Relaxed surfaces of NiBeCd6Cr16S32 (Cm)

Miller indices refer to the conventional cell with roughly a = 12.5 Å, b = 7.2 Å, c = 23.3 Å, beta = 90.1°. A slab's termination, or an adsorbate's site, needn't be the most stable one. Unless it was free, the lattice is the bulk crystal's, which may come from another functional.

A (001) slab (1 Be, 6 Cd, 16 Cr, 1 Ni and 32 S atoms, net moment 46 μB), relaxed in r2SCAN with the first 31 atoms held:
56
Lattice="7.2028 0 0 3.5848 6.2473 0 0 0 36.7158" pbc="T T F"
Cd 3.561 2.062 11.53
Cr 7.158 4.145 12.214
Cd 10.756 6.229 12.963
S 7.159 2.319 13.79
S 5.574 5.055 13.79
S 8.734 5.058 13.794
S 3.557 2.06 14.02
Cr 5.366 3.108 15.212
Cr 8.95 3.108 15.212
Cr 7.15 6.215 15.212
S 7.157 4.145 16.37
S 1.873 1.085 16.623
S 5.25 1.087 16.626
S 3.556 4.012 16.626
Be 3.559 2.061 17.535
Cr 10.752 6.227 17.906
Cd 7.151 4.141 18.819
S 7.165 1.781 19.515
S 5.111 5.328 19.515
S 9.194 5.324 19.516
S 3.561 2.062 19.632
Cr 1.761 1.02 20.907
Cr 5.366 1.019 20.904
Cr 3.554 4.147 20.904
S 10.749 6.225 22.142
S 3.566 0.225 22.302
S 1.969 2.981 22.302
S 5.151 2.983 22.295
Cd 7.159 4.146 23.196
Cr 3.565 2.064 23.88
Cd 10.742 6.221 24.644
S 1.498 0.868 7.825
S 5.648 0.86 7.815
S 3.557 4.471 7.815
Cd 3.578 2.072 7.912
S 7.16 4.147 8.031
Cr 7.168 2.05 9.192
Cr 5.346 5.197 9.192
Cr 8.971 5.195 9.192
S 10.758 6.23 10.479
S 5.574 3.228 10.635
S 8.751 3.231 10.641
S 7.158 5.982 10.641
S 1.984 1.149 25.472
S 5.14 1.157 25.466
S 3.562 3.883 25.466
S 7.168 4.151 25.685
Cr 3.574 0.042 26.888
Cr 1.815 3.079 26.888
Cr 5.326 3.084 26.88
S 3.568 2.066 28.158
S 8.888 5.147 28.226
S 7.145 2.199 28.274
S 5.464 5.103 28.274
Cr 0 0 28.857
Ni 7.197 4.168 29.176

A (20-1) slab (2 Be, 12 Cd, 32 Cr, 2 Ni and 64 S atoms, net moment 92 μB), relaxed in r2SCAN with the first 44 atoms held:
112
Lattice="7.2193 0 0 -3.6097 24.1153 0 0 0 26.7935" pbc="T T F"
Cr 1.803 5.991 11.156
Cr 5.416 5.991 11.156
Cr 0 9.139 11.395
S 3.61 16.841 11.509
Cr -1.795 12.301 11.626
Cr 1.795 12.301 11.626
Cr 0 0.306 11.654
S 0 16.8 11.805
Be 3.61 14.814 12.042
S 3.61 4.833 12.233
Cr -1.802 18.337 12.188
Cr 1.802 18.337 12.188
Cd 0 22.215 12.226
S 1.835 1.799 12.317
S 5.384 1.799 12.317
S 0 5.058 12.476
S 3.61 19.885 12.606
S 1.593 7.844 12.689
S 5.627 7.844 12.689
S 0 11.132 12.753
S 3.61 11.415 12.937
S 0 19.798 12.872
Ni 0 2.901 12.959
S -1.92 14.183 13.217
S 1.92 14.183 13.217
Cd 3.61 9.009 13.577
Cr 0 15.703 13.957
S 3.61 23.758 13.969
Cr 0 6.788 14.166
S 0 23.579 14.297
S -1.56 17.489 14.418
S 1.56 17.489 14.418
Cd 3.61 21.349 14.618
Cr 1.82 1.054 14.679
Cr 5.399 1.054 14.679
Cd 3.61 4.811 14.68
Cr 3.61 13.1 14.654
S 0 2.6 15.217
Cd 0 10.924 15.223
Cr 0 19.135 15.199
S 3.61 2.447 15.374
S 1.558 5.739 15.662
S 5.661 5.739 15.662
Cd 3.61 17.115 15.727
S -1.841 12.618 7.563
S 1.841 12.618 7.563
S 0 22.235 7.769
Cr 3.61 14.022 8.228
S -2.129 15.937 8.235
S 2.129 15.937 8.235
S 3.61 21.93 8.203
Cr 3.61 5.347 8.433
Cr 0 11.981 8.637
Cr -1.766 23.417 8.822
Cr 1.766 23.417 8.822
Cd 0 20.101 8.871
Cd 0 3.101 9.07
S 3.61 0.904 9.234
Cr 3.61 17.371 9.235
S 0 0.721 9.253
Cd 0 15.692 9.435
Cd 3.61 9.574 9.497
S 2.068 4.114 9.61
S 5.152 4.114 9.61
S 3.61 7.136 9.881
S -2.012 19.129 9.908
S 2.012 19.129 9.908
S 0 7.116 9.985
S -1.475 10.513 10.037
S 1.475 10.513 10.037
Cr 3.61 20.896 10.376
S 0 13.351 10.455
S 3.61 13.436 10.487
Cr 3.61 2.722 10.919
S -2.072 22.639 10.964
S 2.072 22.639 10.964
S 0 8.499 15.872
S -1.572 20.806 15.921
S 1.572 20.806 15.921
S 3.61 8.707 16.066
S 2.07 11.943 16.104
S 5.15 11.943 16.104
S 0 14.88 16.274
S 3.61 14.735 16.412
Be 0 16.798 16.462
Cr 0 22.556 16.497
Cr 0 4.435 16.943
S 2.048 0.201 16.969
S 5.171 0.201 16.969
Cr 1.778 7.56 17.264
Cr 5.442 7.56 17.264
Cr 3.61 10.61 17.51
Cr 3.61 2.038 17.594
Cr -1.851 13.664 17.602
Cr 1.851 13.664 17.602
S 0 18.398 17.57
S 3.61 18.432 17.855
Cd 3.61 23.441 18.006
Cr -1.843 20.002 18.073
Cr 1.843 20.002 18.073
S 1.807 3.317 18.25
S 5.413 3.317 18.25
S 3.61 6.493 18.31
S 0 6.38 18.368
Ni 3.61 4.437 18.558
S 0 21.438 18.67
S 2.034 9.393 18.769
S 5.185 9.393 18.769
S 3.61 12.723 18.847
Cd 0 10.69 18.885
S 0 13.157 18.969
S 3.61 21.246 19.032

A (111) slab (2 Be, 12 Cd, 32 Cr, 2 Ni and 64 S atoms, net moment 92 μB), relaxed in r2SCAN with the first 44 atoms held:
112
Lattice="7.2028 0 0 3.5512 24.1488 0 0 0 26.8286" pbc="T T F"
S 1.994 0.937 11.118
S 5.099 0.937 11.116
Cd 7.151 12.318 11.095
S 3.549 21.768 11.482
S 7.161 21.923 11.494
Cd 3.553 6.12 11.586
Cr 3.554 14.329 11.643
Cd 7.142 0.005 12.09
Cr 7.15 8.295 12.158
Cd 7.159 16.542 12.238
Cr 5.357 20.413 12.201
Cr 8.966 20.369 12.175
S 1.991 12.683 12.418
S 5.111 12.68 12.422
Cr 3.548 1.973 12.627
S 3.561 18.803 12.57
Cr 3.549 10.893 12.87
S 7.147 18.953 12.881
Cd 7.146 4.195 13.222
S 1.632 9.369 13.607
S 5.458 9.366 13.603
Ni 7.022 22.263 13.698
S 7.142 6.6 13.868
S 3.546 14.984 13.971
S 1.953 3.02 14.11
S 5.135 3.023 14.114
S 3.541 6.309 14.058
S 3.544 0.235 14.314
S 7.151 15.074 14.251
S 7.14 0.013 14.546
S 8.845 21.15 14.492
Cd 3.539 17.401 14.619
S 5.322 21.097 14.561
Cr 5.346 13.52 14.656
Cr 8.951 13.517 14.655
Be 7.144 9.993 14.784
S 3.547 11.977 15.029
Cr 1.748 7.477 15.19
Cr 5.332 7.477 15.19
Cr 7.141 19.549 15.216
S 7.146 12.017 15.331
Cr 3.54 4.313 15.411
Cr 1.741 1.161 15.64
Cr 5.34 1.164 15.641
S 3.549 8.371 7.838
S 7.155 16.464 7.817
Cd 3.55 5.905 7.915
S 1.521 4.6 8.028
S 5.58 4.601 8.028
S 7.151 7.934 7.962
S 3.558 16.657 8.186
Ni 3.52 23.773 8.251
S 3.552 1.591 8.411
S 7.152 1.686 8.472
S 5.322 22.64 8.537
S 8.932 22.631 8.554
Cr 5.394 15.214 8.772
Cr 8.919 15.218 8.773
Cd 7.144 18.661 8.845
S 7.158 13.641 8.974
Cr 1.703 8.87 9.212
Cr 5.396 8.873 9.211
Cr 7.152 5.815 9.293
S 3.55 13.606 9.267
Cr 3.533 21.366 9.253
Cr 1.777 2.763 9.526
Cr 5.325 2.763 9.525
Cr 7.11 23.785 9.813
S 5.109 19.537 9.897
S 9.202 19.516 9.879
S 7.151 9.937 10.408
Be 3.517 12.001 10.364
Cr 3.56 17.77 10.362
S 3.548 10.083 10.547
S 7.151 3.906 10.729
S 1.487 7.144 10.704
S 5.613 7.145 10.701
S 3.551 3.696 10.925
S 5.125 16.005 10.93
S 9.192 16.011 10.93
S 5.598 17.789 15.901
S 8.682 17.805 15.9
Cr 3.469 22.054 15.879
S 7.142 8.61 16.335
S 3.54 8.521 16.368
Cr 7.142 16.06 16.489
S 3.54 2.287 16.816
S 2.065 5.683 16.771
S 5.015 5.684 16.771
S 7.14 2.299 16.919
S 5.549 14.294 16.945
S 8.745 14.296 16.943
S 5.011 23.436 17.184
S 9.148 23.441 17.184
Cd 7.141 4.731 17.316
Cd 3.544 10.86 17.391
Cr 7.147 12.534 17.608
S 7.127 20.007 17.608
S 3.513 20.208 17.583
Cd 7.077 22.384 17.604
Cd 3.546 15.284 17.985
Cr 5.281 18.599 18.029
Cr 8.974 18.599 18.037
Cr 3.541 7.142 18.179
Cr 7.132 0.52 18.384
Cr 7.143 9.182 18.598
S 5.666 11.098 18.603
S 8.625 11.096 18.602
S 7.128 17.109 18.657
S 3.528 17.417 19.091
S 1.702 7.772 19.259
S 5.38 7.774 19.258

A (10-1) slab (2 Be, 12 Cd, 32 Cr, 2 Ni and 64 S atoms, net moment 92 μB), relaxed in r2SCAN with the first 52 atoms held:
112
Lattice="7.2193 0 0 0 26.4034 0 0 0 26.4482" pbc="T T F"
Cr 1.803 7.18 10.911
Cr 5.416 7.18 10.911
S 1.92 15.627 11.047
S 5.3 15.627 11.047
S 0 12.55 11.292
Cr 3.61 4.017 11.397
S 3.61 12.867 11.407
Cr 0 17.275 11.422
S 1.56 19.119 11.463
S 5.659 19.119 11.463
Cr 0 20.9 11.847
S 1.593 9.335 11.981
S 5.627 9.335 11.981
S 3.61 6.299 12.224
S 1.593 22.677 12.22
S 5.627 22.677 12.22
Cr 0 24.503 12.293
S 1.571 26.328 12.349
S 5.648 26.328 12.349
S 0 6.573 12.41
Cd 3.61 10.671 12.579
Cr 0 1.759 12.694
Cr 3.61 14.9 12.694
Cd 3.61 19.054 12.823
S 1.835 3.364 12.998
S 5.384 3.364 12.998
Ni 0 4.584 13.372
Cr 0 8.644 13.66
Cd 0 12.912 13.745
Cd 3.61 26.145 13.754
S 3.61 16.894 13.978
S 0 17.177 13.971
S 0 20.749 14.283
S 2.029 14.187 14.382
S 5.19 14.187 14.382
Cd 3.61 6.836 14.612
S 3.61 20.777 14.58
Cr 1.807 22.361 14.603
Cr 5.412 22.361 14.603
S 0 23.963 14.656
S 0 10.711 14.917
S 3.61 23.939 14.935
S 0 1.641 15.099
S 3.61 10.963 15.054
Be 0 18.897 15.264
S 1.558 7.964 15.356
S 5.661 7.964 15.356
Cr 1.814 16.356 15.433
Cr 5.405 16.356 15.433
S 3.61 1.542 15.459
Cr 1.82 3.178 15.468
Cr 5.399 3.178 15.468
Cr 0 12.367 7.575
Cr 3.61 5.822 8.363
Cd 3.61 10.141 8.542
S 0 14.355 8.479
S 3.61 14.285 8.557
S 1.557 11.326 8.828
S 5.662 11.326 8.828
S 3.61 17.857 8.779
S 3.61 20.884 8.994
S 0 17.75 9.055
Cr 1.796 19.351 9.223
Cr 5.424 19.351 9.223
S 3.61 7.898 9.383
S 0 20.961 9.415
Cd 0 3.849 9.531
S 0 8.004 9.501
S 3.61 25.113 9.561
Be 3.61 16.035 9.735
S 2.036 5.028 9.83
S 5.183 5.028 9.83
S 0 24.971 9.902
Cr 1.809 13.553 9.95
Cr 5.41 13.553 9.95
Cr 1.864 0.13 10.114
Cr 5.356 0.13 10.114
S 3.61 1.853 10.124
S 0 1.604 10.22
Cr 0 10.249 10.435
Cd 3.61 22.794 10.561
S 0 4.802 15.623
S 3.61 4.66 15.749
Cr 3.61 13.241 15.99
Cd 0 25.789 16.428
Cr 1.798 10.125 16.484
Cr 5.421 10.125 16.484
S 1.775 18.678 16.535
S 5.444 18.678 16.535
Cr 3.61 20.217 16.716
S 3.61 15.5 16.816
Cr 0 7.047 16.874
S 0 15.902 16.917
S 2.018 22.029 17.092
S 5.201 22.029 17.092
Cr 3.61 23.907 17.245
Cd 0 13.536 17.288
Cd 0 20.469 17.404
S 2.042 12.223 17.506
S 5.177 12.223 17.506
Cr 3.61 0.947 17.671
S 3.61 9.288 17.745
S 0 9.227 17.832
S 2.082 25.601 17.811
S 5.138 25.601 17.811
S 2.027 2.82 17.914
S 5.192 2.82 17.914
Cr 3.61 4.668 18.012
Cd 0 4.232 18.537
S 1.787 6.166 18.452
S 5.432 6.166 18.452
Ni 3.61 7.357 18.517

A (112) slab (2 Be, 12 Cd, 32 Cr, 2 Ni and 64 S atoms, net moment 92 μB), relaxed in r2SCAN with the first 52 atoms held:
112
Lattice="7.2028 0 0 -0.0336 26.4715 0 0 0 26.4174" pbc="T T F"
Cr 1.748 4.613 10.987
Cr 5.332 4.613 10.988
S 3.561 16.238 11.018
Cr 1.763 17.853 10.99
Cr 5.357 17.889 11.025
S 1.448 22.687 11.033
S 5.545 22.686 11.036
Be 7.144 7.156 11.166
S 7.147 16.313 11.355
S 3.506 25.688 11.353
S 3.546 12.2 11.512
S 7.106 25.43 11.492
Cr 1.748 10.616 11.843
Cr 5.346 10.619 11.845
S 7.151 12.224 11.805
Cd 3.49 21.557 11.769
S 3.547 9.032 11.856
S 1.956 2.439 12.029
S 5.116 2.441 12.034
S 7.146 9.001 12.159
S 3.539 5.143 12.449
S 7.141 5.431 12.453
Cd 7.138 1.155 12.671
Cd 3.539 14.406 12.693
Cr 7.099 23.352 12.741
Ni 7.022 19.35 12.905
S 1.642 18.086 13.423
S 5.322 18.018 13.478
Cd 3.533 7.302 13.606
Cr 3.532 3.142 13.725
Cr 7.141 16.361 13.764
Cd 3.494 25.379 13.826
S 7.095 21.275 13.987
S 5.573 14.544 14.104
S 1.518 14.568 14.125
S 1.533 10.911 14.231
S 5.554 10.919 14.233
Cr 7.15 12.743 14.172
S 3.489 21.006 14.163
S 1.484 24.035 14.428
S 5.504 24.033 14.424
Cr 7.139 9.135 14.598
S 3.524 1.102 15.003
Cr 7.134 5.51 15.01
S 1.493 7.352 14.981
S 5.576 7.355 14.978
Cr 3.474 18.723 14.97
S 7.126 0.776 15.122
S 1.84 3.856 15.376
S 5.217 3.858 15.38
Cr 1.688 21.876 15.491
Cr 5.292 21.874 15.489
Cd 7.131 18.9 7.9
S 1.66 20.814 7.898
Ni 3.446 22.066 7.901
S 5.289 20.902 7.981
Cr 3.541 19.344 8.434
S 1.977 17.476 8.537
S 5.074 13.875 8.642
S 5.125 17.512 8.558
S 7.105 23.971 8.558
S 2.027 13.88 8.656
S 3.525 24.008 8.654
Cr 3.549 15.634 8.801
S 1.981 0.477 8.896
S 5.109 0.487 8.91
Cd 7.147 8.732 9.028
Cd 7.155 1.801 9.125
Cr 3.548 12.177 9.202
S 1.955 10.299 9.351
S 5.138 10.297 9.353
S 7.14 4.166 9.497
Cr 7.094 21.788 9.487
S 3.54 3.759 9.601
Cr 3.545 8.484 9.718
S 1.715 6.94 9.893
S 5.372 6.939 9.893
Cr 1.7 24.849 9.915
Cr 5.314 24.858 9.919
Cd 7.144 14.053 10.031
Cr 3.54 1.497 10.424
S 3.544 19.347 10.705
S 7.16 19.505 10.685
Cd 3.541 11.039 15.9
Cr 7.092 24.945 15.974
S 7.13 16.247 16.241
Cr 5.265 14.785 16.334
S 3.518 16.524 16.282
Cr 1.797 14.789 16.354
Cr 1.728 1.779 16.467
Cr 5.321 1.779 16.468
S 1.917 19.721 16.55
S 5.042 19.72 16.55
S 7.133 13.223 16.562
Be 3.527 4.263 16.694
Cd 7.077 18.534 16.734
S 3.533 13.361 16.904
S 7.091 22.696 16.903
S 7.136 9.194 17.031
S 3.488 22.577 17.026
Cr 1.724 7.581 17.219
Cr 5.344 7.58 17.217
S 7.134 5.976 17.38
S 3.535 9.117 17.456
S 1.446 26.019 17.582
S 5.534 26.018 17.58
S 3.533 6.083 17.658
S 3.525 2.508 17.864
S 7.127 2.572 17.944
Cd 3.489 24.818 17.869
Cr 3.479 20.496 18.044
Cr 7.124 0.579 18.84

A (100) slab (2 Be, 12 Cd, 32 Cr, 2 Ni and 64 S atoms, net moment 92 μB), relaxed in r2SCAN with the first 46 atoms held:
112
Lattice="7.2193 0 0 0 23.3165 0 0 0 26.8747" pbc="T T F"
Cd 0 2.231 11.324
Cr 3.61 4.274 11.339
Cd 0 6.571 11.343
S 0 9.061 11.347
S 3.61 23.273 11.271
Be 0 12.576 11.361
S 0 14.673 11.37
Cr 0 18.921 11.388
S 0 23.085 11.384
S 3.61 14.556 11.645
S 1.69 11.663 12.333
S 5.529 11.663 12.333
S 1.571 20.503 12.299
S 5.648 20.503 12.299
Cr 1.807 15.942 12.413
Cr 5.412 15.942 12.413
S 2.051 2.874 12.512
S 5.168 2.874 12.512
S 0 17.33 13.216
Cr 3.61 1.244 13.392
S 3.61 5.504 13.423
Cd 3.61 7.997 13.429
Cr 0 10.246 13.441
Cr 3.61 12.94 13.441
S 3.61 17.177 13.451
Cd 3.61 19.679 13.452
Cr 0 21.957 13.469
S 0 5.661 13.662
S 2.05 14.546 14.347
S 5.17 14.546 14.347
Cr 1.803 4.261 14.457
Cr 5.416 4.261 14.457
S 1.835 23.228 14.496
S 5.384 23.228 14.496
S 1.581 8.82 14.593
S 5.639 8.82 14.593
S 3.61 2.865 15.199
Ni 0 0.811 15.401
S 0 3.019 15.492
Cr 0 7.241 15.502
S 0 11.398 15.514
Cd 0 13.847 15.516
Cr 3.61 15.935 15.527
Cd 0 18.223 15.539
S 0 20.718 15.534
S 3.61 11.65 15.642
S 0 5.191 6.92
S 3.61 5.685 7.362
Cd 0 7.476 7.508
Cr 3.61 10.098 7.528
Cr 3.61 22.008 7.795
S 1.739 15.353 8.024
S 5.48 15.353 8.024
Cr 1.803 4.365 8.31
Cr 5.416 4.365 8.31
S 1.895 8.826 8.331
S 5.325 8.826 8.331
S 1.812 23.162 8.314
S 5.408 23.162 8.314
S 0 2.977 8.946
Cd 3.61 17.024 8.862
Cd 3.61 14.021 9.095
Ni 3.61 0.848 9.202
Cr 3.61 7.256 9.21
S 3.61 3.057 9.254
S 3.61 11.518 9.293
Cr 0 15.986 9.421
S 3.61 20.495 9.386
S 0 11.667 9.496
S 0 20.425 9.527
S 2.034 5.726 10.173
S 5.185 5.726 10.173
Cr 1.772 10.302 10.346
Cr 5.447 10.302 10.346
Cr 1.766 21.838 10.361
Cr 5.453 21.838 10.361
S 1.636 17.423 10.527
S 5.584 17.423 10.527
S 3.61 8.835 11.068
S 3.61 20.432 15.834
S 1.577 5.637 16.43
S 5.642 5.637 16.43
Cr 1.827 10.142 16.6
Cr 5.393 10.142 16.6
Cr 1.874 21.861 16.636
Cr 5.345 21.861 16.636
S 2.03 17.324 16.704
S 5.189 17.324 16.704
Cd 3.61 6.764 17.138
S 0 8.74 17.396
Cr 0 4.212 17.472
Be 3.61 12.524 17.546
S 0 23.224 17.468
Cd 3.61 2.165 17.61
S 3.61 14.632 17.638
S 3.61 9.049 17.708
Cr 3.61 18.937 17.702
S 3.61 23.04 17.696
Cr 0 12.255 17.837
S 0 14.526 17.936
S 1.96 11.574 18.559
S 5.259 11.574 18.559
Cr 1.853 16.002 18.601
Cr 5.367 16.002 18.601
S 2.011 20.45 18.556
S 5.208 20.45 18.556
S 1.587 3.112 18.846
S 5.632 3.112 18.846
Cr 0 1.545 19.032
Cd 0 19.173 18.995
S 3.61 17.274 19.528
S 0 16.89 19.82

A (11-1) slab (2 Be, 12 Cd, 32 Cr, 2 Ni and 64 S atoms, net moment 90 μB), relaxed in r2SCAN with the first 42 atoms held:
112
Lattice="7.2028 0 0 3.5181 24.1288 0 0 0 26.2484" pbc="T T F"
Cr 3.549 14.126 10.914
Cr 5.346 17.294 11.148
Cr 8.951 17.291 11.147
Cr 7.15 20.436 11.392
S 7.162 4.011 11.456
Cr 7.15 11.52 11.597
Cr 5.348 23.593 11.612
Cr 8.942 23.644 11.612
S 3.555 3.934 11.769
Ni 7.089 1.866 11.984
Cr 1.755 5.478 12.142
Cr 5.359 5.476 12.142
Cd 3.553 9.35 12.188
S 3.547 16.145 12.241
S 5.458 13.171 12.313
S 8.835 13.174 12.314
S 7.146 16.33 12.483
S 7.157 7.035 12.553
S 5.554 19.147 12.684
S 8.736 19.14 12.688
S 7.146 22.434 12.737
S 3.555 6.941 12.831
S 3.529 22.72 12.931
Be 7.144 14.304 13.021
S 1.709 1.299 13.227
S 5.388 1.287 13.314
Cd 3.541 20.31 13.579
Cr 3.54 2.822 13.919
S 7.142 10.907 13.925
S 3.541 10.751 14.235
Cr 7.139 18.096 14.17
S 1.994 4.628 14.375
S 5.099 4.627 14.373
Cd 7.146 8.502 14.568
Cr 5.332 12.328 14.631
Cr 8.951 12.328 14.631
Cr 7.208 0.274 14.655
Cd 3.533 16.08 14.701
S 7.141 13.927 15.141
Cr 3.548 6.28 15.164
Cd 7.124 22.244 15.212
S 3.539 13.714 15.334
S 5.319 23.884 7.535
S 8.976 23.864 7.535
Cd 8.346 18.057 7.618
S 3.545 9.427 7.744
Cr 7.22 1.181 8.169
S 1.469 3.096 8.17
S 5.71 3.054 8.2
S 7.153 9.126 8.159
Cr 3.425 16.693 8.262
Cr 7.144 23.266 8.607
Cd 3.564 7.273 8.811
Cr 1.795 10.613 8.799
Cr 5.302 10.604 8.799
Cr 7.176 4.526 9.204
S 7.141 12.007 9.186
S 3.552 12.22 9.266
Cd 3.575 2.885 9.42
S 5.028 15.505 9.536
Cd 3.546 20.823 9.534
S 9.171 15.405 9.613
S 1.555 6.285 9.841
S 5.568 6.272 9.835
Cd 7.067 14.311 9.788
S 3.568 18.369 9.88
S 7.138 18.44 9.965
S 5.684 21.783 10.02
S 8.621 21.801 10.04
S 7.256 0.464 10.331
Cr 7.157 8.043 10.32
S 3.617 0.514 10.419
S 1.492 9.786 10.917
S 5.611 9.779 10.917
S 5.569 17.125 15.652
S 8.704 17.12 15.654
Cd 7.145 4.432 15.84
S 7.135 19.83 15.83
S 1.968 7.953 15.92
S 5.124 7.956 15.921
S 3.58 1.989 16.139
S 3.534 20.07 16.052
S 5.06 23.28 16.11
S 9.187 23.263 16.125
S 7.195 1.931 16.373
Cr 3.544 9.724 16.461
S 1.963 11.488 16.925
S 5.119 11.492 16.923
Cr 7.135 15.858 16.969
Cr 5.347 18.989 17.288
Cr 8.921 18.987 17.277
Cr 1.812 0.96 17.514
Cr 5.381 0.952 17.509
S 3.551 5.499 17.512
Cr 3.538 13.294 17.547
Cr 3.526 21.96 17.533
Ni 3.578 3.302 17.93
S 7.148 5.577 17.995
Cd 7.142 10.566 17.967
Cr 1.746 7.144 18.081
Cr 5.347 7.144 18.081
S 5.2 14.79 18.237
S 9.076 14.789 18.236
Be 3.536 15.944 18.325
S 7.135 17.806 18.378
S 3.539 17.933 18.426
S 5.291 20.891 18.512
S 3.546 8.628 18.634
S 9.021 20.863 18.559
S 10.714 24.12 18.807
S 7.148 8.396 19.018
S 3.595 1.446 19.09

A (101) slab (2 Be, 12 Cd, 32 Cr, 2 Ni and 64 S atoms, net moment 92 μB), relaxed in r2SCAN with the first 46 atoms held:
112
Lattice="7.2193 0 0 0 26.4761 0 0 0 25.1258" pbc="T T F"
S 3.61 6.306 10.531
S 0 3.011 10.684
Cr 1.795 4.634 10.659
Cr 5.424 4.634 10.659
Cr 1.79 17.856 10.699
Cr 5.43 17.856 10.699
Ni 3.61 20.38 10.704
S 2.05 9.47 10.752
S 5.17 9.47 10.752
S 3.61 3.091 11.012
S 0 12.459 11.065
S 3.61 12.213 11.2
S 0 25.452 11.168
Cd 0 8.304 11.453
S 0 22.287 11.493
Cr 1.807 23.869 11.496
Cr 5.413 23.869 11.496
S 3.61 25.478 11.453
S 1.571 15.69 11.75
S 5.648 15.69 11.75
S 3.61 22.285 11.824
S 3.61 18.618 12.147
S 0 18.399 12.158
Cd 0 1.172 12.347
Cr 3.61 10.14 12.447
Cd 3.61 14.42 12.379
Be 3.61 6.186 12.679
S 1.92 4.923 13.107
S 5.3 4.923 13.107
Cd 0 20.6 13.265
Cr 3.61 3.15 13.417
Cd 0 12.153 13.535
Cr 0 16.422 13.467
S 3.61 8.031 13.674
S 2.029 1.35 13.762
S 5.19 1.35 13.762
Cr 3.61 26.005 13.82
S 0 7.799 13.862
S 2.017 24.176 13.882
S 5.202 24.176 13.882
S 2.017 10.817 14.132
S 5.202 10.817 14.132
Cr 3.61 22.396 14.24
Cr 3.61 18.755 14.624
S 2.051 20.608 14.616
S 5.168 20.608 14.616
S 1.671 7.694 7.785
S 5.548 7.694 7.785
Be 0 8.802 7.918
S 1.611 0.501 8.226
S 5.608 0.501 8.226
Cr 0 6.045 8.166
Cd 3.61 25.044 8.225
S 1.61 4.236 8.271
S 5.609 4.236 8.271
S 3.61 10.719 8.276
S 0 10.766 8.305
Cr 3.61 19.364 8.332
Cr 0 2.569 8.441
S 1.493 13.714 8.569
S 5.726 13.714 8.569
Cd 3.61 14.769 8.738
Cr 0 25.369 8.88
S 1.629 23.589 9.025
S 5.59 23.589 9.025
Cr 3.61 8.502 9.186
S 3.61 17.232 9.176
Cr 0 21.705 9.235
S 0 17.006 9.292
S 1.75 20.05 9.457
S 5.469 20.05 9.457
Cr 1.795 11.587 9.615
Cr 5.424 11.587 9.615
Cd 3.61 1.044 9.734
Cr 0 14.718 10.15
S 0 6.09 10.422
Cr 0 5.517 14.638
S 0 14.374 14.711
S 3.61 14.063 14.836
S 1.788 17.108 14.919
S 5.431 17.108 14.919
Cr 1.849 8.728 15.205
Cr 5.371 8.728 15.205
Cd 0 24.307 15.51
Cr 3.61 11.839 15.767
S 3.61 3.13 15.886
S 0 3.335 15.937
Cr 1.677 1.701 15.999
Cr 5.542 1.701 15.999
Cr 1.872 15.034 16.221
Cr 5.347 15.034 16.221
Ni 0 17.348 16.227
S 3.61 0.214 16.312
S 1.529 6.519 16.263
S 5.69 6.519 16.263
Cd 3.61 5.43 16.526
S 0 0.167 16.591
S 0 9.515 16.649
S 3.61 9.503 16.626
Cr 1.741 20.701 16.879
Cr 5.479 20.701 16.879
S 3.61 22.213 16.934
Cd 0 11.966 17.028
S 3.61 19.168 17.006
S 0 22.354 17.097
Cd 3.61 24.507 17.063
S 2.142 12.905 17.331
S 5.078 12.905 17.331
S 0 19.256 17.298
S 3.61 15.798 17.518
S 0 15.669 17.613
Cr 0 7.481 17.668
